Relaxed structures: P212121 BaSiO3(001) on R3m GeTe(11-20)

4 cells of BaSiO3(001) on 4 of GeTe(11-20), with [1-10] along [1-100]; the film is strained by +2.5% and −0.7% in the plane and −0.4% along its normal. The learned potential PET-MAD placed the film on the substrate, for up to three pairs of terminations. DFT then relaxed up to 6 Å on each side of the interface, with the rest of the substrate held and the rest of the film rigid, and the same atoms of each slab alone.

The interface (24 Ba, 44 Ge, 72 O, 24 Si and 44 Te atoms), relaxed in r2SCAN+rVV10:
208
Lattice="-4.0385 6.0019 0 -13.2395 -6.0019 0 0 0 53.76" pbc="T T F"
Te -13.454 -3.241 6.924
Te -9.135 -3.241 6.924
Te -8.854 2.761 6.924
Te -4.534 2.761 6.924
Ge -13.258 0.068 7.194
Ge -8.939 0.068 7.194
Ge -4.619 0.068 7.194
Ge -0.3 0.068 7.194
Ge -11.16 -3.065 8.804
Ge -6.84 -3.065 8.804
Ge -6.559 2.937 8.804
Ge -2.24 2.937 8.804
Te -15.475 -0.219 8.998
Te -11.156 -0.219 8.998
Te -6.836 -0.219 8.998
Te -2.517 -0.219 8.998
Te -13.417 -3.207 11.191
Te -9.098 -3.207 11.191
Te -8.817 2.795 11.191
Te -4.497 2.795 11.191
Ge -13.045 0.078 11.27
Ge -8.726 0.078 11.27
Ge -4.406 0.078 11.27
Ge -0.087 0.078 11.27
Ge -10.958 -3.014 13.254
Te -15.426 -0.207 13.254
Te -11.106 -0.207 13.254
Te -6.787 -0.207 13.254
Te -2.467 -0.207 13.254
Ge -10.677 2.988 13.254
Ge -6.358 2.988 13.254
Ge -2.038 2.988 13.254
Te -13.407 -3.208 15.343
Te -9.087 -3.208 15.343
Ge -12.977 -0.013 15.343
Ge -8.658 -0.013 15.343
Ge -4.338 -0.013 15.343
Te -8.806 2.794 15.343
Te -4.487 2.794 15.343
Ge -4.057 5.989 15.343
Ge -10.958 -3.014 17.431
Te -15.426 -0.207 17.431
Te -11.106 -0.207 17.431
Te -6.787 -0.207 17.431
Te -2.467 -0.207 17.431
Ge -10.677 2.988 17.431
Ge -6.358 2.988 17.431
Ge -2.038 2.988 17.431
Te -13.407 -3.208 19.519
Te -9.087 -3.208 19.519
Ge -12.977 -0.013 19.519
Ge -8.658 -0.013 19.519
Ge -4.338 -0.013 19.519
Te -8.806 2.794 19.519
Te -4.487 2.794 19.519
Ge -4.057 5.989 19.519
Ge -10.958 -3.014 21.608
Te -15.426 -0.207 21.608
Te -11.106 -0.207 21.608
Te -6.787 -0.207 21.608
Te -2.467 -0.207 21.608
Ge -10.677 2.988 21.608
Ge -6.358 2.988 21.608
Ge -2.038 2.988 21.608
Ge -4.446 0.041 23.524
Ge -0.074 0.092 23.543
Te -13.39 -3.163 23.588
Te -4.505 2.774 23.627
Te -9.063 -3.175 23.67
Ge -8.746 -0.004 23.656
Te -8.808 2.748 23.749
Ge -12.973 0.091 23.76
Te -15.566 -0.153 25.676
Te -2.465 -0.236 25.68
Ge -2.275 3.018 25.711
Ge -11.202 -2.907 25.853
Ge -6.406 2.832 25.92
Te -11.295 -0.11 26.031
Ge -10.554 2.819 26.001
Te -6.676 -0.259 26.114
Ge -0.309 0.196 27.409
Te -13.509 -3.144 27.546
Ge -4.35 0.008 27.606
Te -4.36 2.789 27.732
Te -8.596 2.741 27.925
Te -9.422 -3.065 27.988
Ge -13.495 0.286 28.229
Ge -8.653 -0.158 28.262
O -7.901 -0.519 30.073
O -13.058 0.411 30.14
Ba -12.068 -2.367 30.634
O -6.387 3.749 30.578
O -14.172 -3.948 30.683
Ba -5.444 1.128 30.74
Ba -10.707 2.409 30.658
Ba -4.333 5.358 30.707
O -11.442 -4.81 31.246
O -4.986 -1.513 31.331
O -10.325 -0.148 31.293
Si -8.862 -0.775 31.377
Si -14.064 0.497 31.425
O -3.53 2.934 31.409
Si -7.612 3.759 31.577
O -9.018 -2.411 31.684
Si -2.155 2.152 31.677
O -14.298 -1.07 31.892
O -8.036 2.154 31.89
O -2.654 0.583 32.01
O -13.28 1.195 32.705
O -8.102 -0.27 32.759
Si -8.816 -3.248 33.139
O -7.061 4.247 33.096
O -14.829 -3.298 33.169
Si -7.682 1.279 33.259
Si -14.211 -1.769 33.404
Si -2.426 -0.234 33.436
O -11.28 2.647 33.41
O -6.095 1.219 33.479
O -0.853 -0.369 33.719
O -12.66 -1.923 33.764
Ba -5.559 -1.457 34.146
Ba -10.817 -0.041 34.145
Ba -12.148 -4.554 34.156
Ba -4.237 3.009 34.187
O -9.752 -2.712 34.313
O -15.151 -1.032 34.468
O -8.6 1.692 34.496
O -3.352 0.374 34.591
O -13.175 -4.053 36.509
O -6.555 -1.052 36.509
O -11.884 0.449 36.509
O -5.264 3.45 36.509
Ba -8.801 -2.828 36.846
Ba -14.13 -1.328 36.846
Ba -2.181 0.173 36.846
Ba -7.51 1.673 36.846
O -10.703 -4.806 37.42
O -4.083 -1.805 37.42
O -9.412 -0.305 37.42
O -2.792 2.696 37.42
Si -12.099 -4.069 37.69
Si -5.479 -1.069 37.69
Si -10.809 0.432 37.69
Si -4.189 3.433 37.69
O -11.745 -2.479 38.071
O -5.125 0.522 38.071
O -10.455 2.023 38.071
O -3.835 5.024 38.071
O -12.735 -4.628 39.128
O -6.115 -1.627 39.128
O -11.445 -0.127 39.128
O -4.825 2.874 39.128
Si -11.99 -1.661 39.506
Si -5.37 1.34 39.506
Si -10.7 2.841 39.506
Si -4.08 5.842 39.506
O -8.232 -3.002 39.77
O -13.561 -1.502 39.77
O -1.613 -0.001 39.77
O -6.942 1.499 39.77
Ba -8.804 -0.361 40.341
Ba -14.133 1.139 40.341
Ba -2.184 2.64 40.341
Ba -7.513 4.14 40.341
O -11.089 -2.257 40.684
O -16.419 -0.756 40.684
O -4.47 0.744 40.684
O -9.799 2.245 40.684
O -14.429 -3.74 42.695
O -7.809 -0.739 42.695
O -13.138 0.762 42.695
O -6.519 3.763 42.695
Ba -12.17 -2.065 43.065
Ba -5.551 0.936 43.065
Ba -10.88 2.436 43.065
Ba -4.26 5.437 43.065
O -11.578 -4.597 43.729
O -4.958 -1.596 43.729
O -10.287 -0.095 43.729
O -3.667 2.906 43.729
Si -8.851 -0.803 43.904
Si -14.18 0.697 43.904
Si -2.231 2.197 43.904
Si -7.56 3.698 43.904
O -9.164 -2.409 44.221
O -14.493 -0.909 44.221
O -2.544 0.592 44.221
O -7.873 2.092 44.221
O -14.811 -3.251 45.331
O -8.191 -0.25 45.331
O -13.52 1.25 45.331
O -6.901 4.251 45.331
Si -8.998 -3.179 45.717
Si -14.327 -1.678 45.717
Si -2.378 -0.178 45.717
Si -7.707 1.323 45.717
O -7.423 -3.305 45.99
O -12.752 -1.805 45.99
O -0.803 -0.304 45.99
O -6.132 1.196 45.99
Ba -12.146 -4.506 46.476
Ba -5.526 -1.505 46.476
Ba -10.855 -0.004 46.476
Ba -4.236 2.997 46.476
O -10.019 -2.576 46.766
O -15.348 -1.075 46.766
O -3.4 0.425 46.766
O -8.729 1.926 46.766

The strained slab of P212121 BaSiO3(001) alone (24 Ba, 72 O and 24 Si atoms), relaxed in r2SCAN+rVV10:
120
Lattice="-4.0385 6.0019 0 -13.2395 -6.0019 0 0 0 30.24" pbc="T T F"
O -14.31 -3.829 6.938
O -7.69 -0.827 6.938
O -13.019 0.673 6.938
O -6.399 3.674 6.938
Ba -12.203 -2.062 7.267
Ba -5.583 0.94 7.266
Ba -10.912 2.44 7.266
Ba -4.292 5.441 7.267
O -11.564 -4.591 7.755
O -4.944 -1.589 7.753
O -10.274 -0.089 7.753
O -3.653 2.912 7.755
Si -8.861 -0.805 8.006
Si -14.189 0.695 8.007
Si -2.24 2.195 8.006
Si -7.57 3.696 8.005
O -9.27 -2.4 8.389
O -14.599 -0.9 8.389
O -2.65 0.6 8.388
O -7.98 2.101 8.389
O -14.915 -3.248 9.495
O -8.296 -0.247 9.494
O -13.624 1.254 9.495
O -7.006 4.255 9.494
Si -9.01 -3.218 9.818
Si -14.338 -1.718 9.818
Si -2.39 -0.217 9.818
Si -7.719 1.283 9.817
O -7.416 -3.362 10.004
O -12.745 -1.862 10.006
O -6.126 1.139 10.004
O -4.835 5.64 10.005
Ba -12.177 -4.521 10.666
Ba -5.557 -1.52 10.666
Ba -10.886 -0.019 10.666
Ba -4.266 2.981 10.666
O -9.877 -2.618 11.019
O -15.207 -1.118 11.019
O -3.258 0.383 11.019
O -8.587 1.883 11.019
O -13.191 -4.058 13.034
O -6.571 -1.057 13.034
O -11.9 0.443 13.034
O -5.28 3.444 13.034
Ba -8.817 -2.834 13.372
Ba -14.146 -1.333 13.372
Ba -2.197 0.167 13.372
Ba -7.526 1.668 13.372
O -10.719 -4.812 13.945
O -4.099 -1.811 13.945
O -9.428 -0.311 13.945
O -2.808 2.69 13.945
Si -12.115 -4.075 14.215
Si -5.495 -1.074 14.215
Si -10.824 0.426 14.215
Si -4.205 3.427 14.215
O -11.761 -2.485 14.597
O -5.141 0.516 14.597
O -10.471 2.017 14.597
O -3.851 5.018 14.597
O -12.751 -4.634 15.653
O -6.131 -1.633 15.653
O -11.46 -0.133 15.653
O -4.841 2.868 15.653
Si -12.006 -1.667 16.031
Si -5.386 1.334 16.031
Si -10.716 2.835 16.031
Si -4.096 5.836 16.031
O -8.248 -3.008 16.296
O -13.577 -1.507 16.296
O -1.629 -0.007 16.296
O -6.958 1.494 16.296
Ba -8.82 -0.367 16.866
Ba -14.149 1.134 16.866
Ba -2.2 2.634 16.866
Ba -7.529 4.135 16.866
O -11.105 -2.263 17.209
O -16.434 -0.762 17.209
O -4.486 0.738 17.209
O -9.815 2.239 17.209
O -14.445 -3.746 19.221
O -7.825 -0.744 19.221
O -13.154 0.756 19.221
O -6.535 3.757 19.221
Ba -12.186 -2.071 19.59
Ba -5.567 0.93 19.59
Ba -10.896 2.43 19.59
Ba -4.276 5.431 19.59
O -11.594 -4.603 20.254
O -4.974 -1.601 20.254
O -10.303 -0.101 20.254
O -3.683 2.9 20.254
Si -8.867 -0.809 20.429
Si -14.196 0.691 20.429
Si -2.247 2.192 20.429
Si -7.576 3.692 20.429
O -9.18 -2.415 20.747
O -14.509 -0.914 20.747
O -2.56 0.586 20.747
O -7.889 2.087 20.747
O -14.827 -3.257 21.857
O -8.207 -0.256 21.857
O -13.536 1.245 21.857
O -6.917 4.246 21.857
Si -9.013 -3.184 22.243
Si -14.343 -1.684 22.243
Si -2.394 -0.183 22.243
Si -7.723 1.317 22.243
O -7.439 -3.311 22.515
O -12.768 -1.81 22.515
O -0.819 -0.31 22.515
O -6.148 1.191 22.515
Ba -12.162 -4.511 23.001
Ba -5.542 -1.511 23.001
Ba -10.871 -0.01 23.001
Ba -4.252 2.991 23.001
O -10.035 -2.581 23.292
O -15.364 -1.081 23.292
O -3.415 0.42 23.292
O -8.745 1.92 23.292
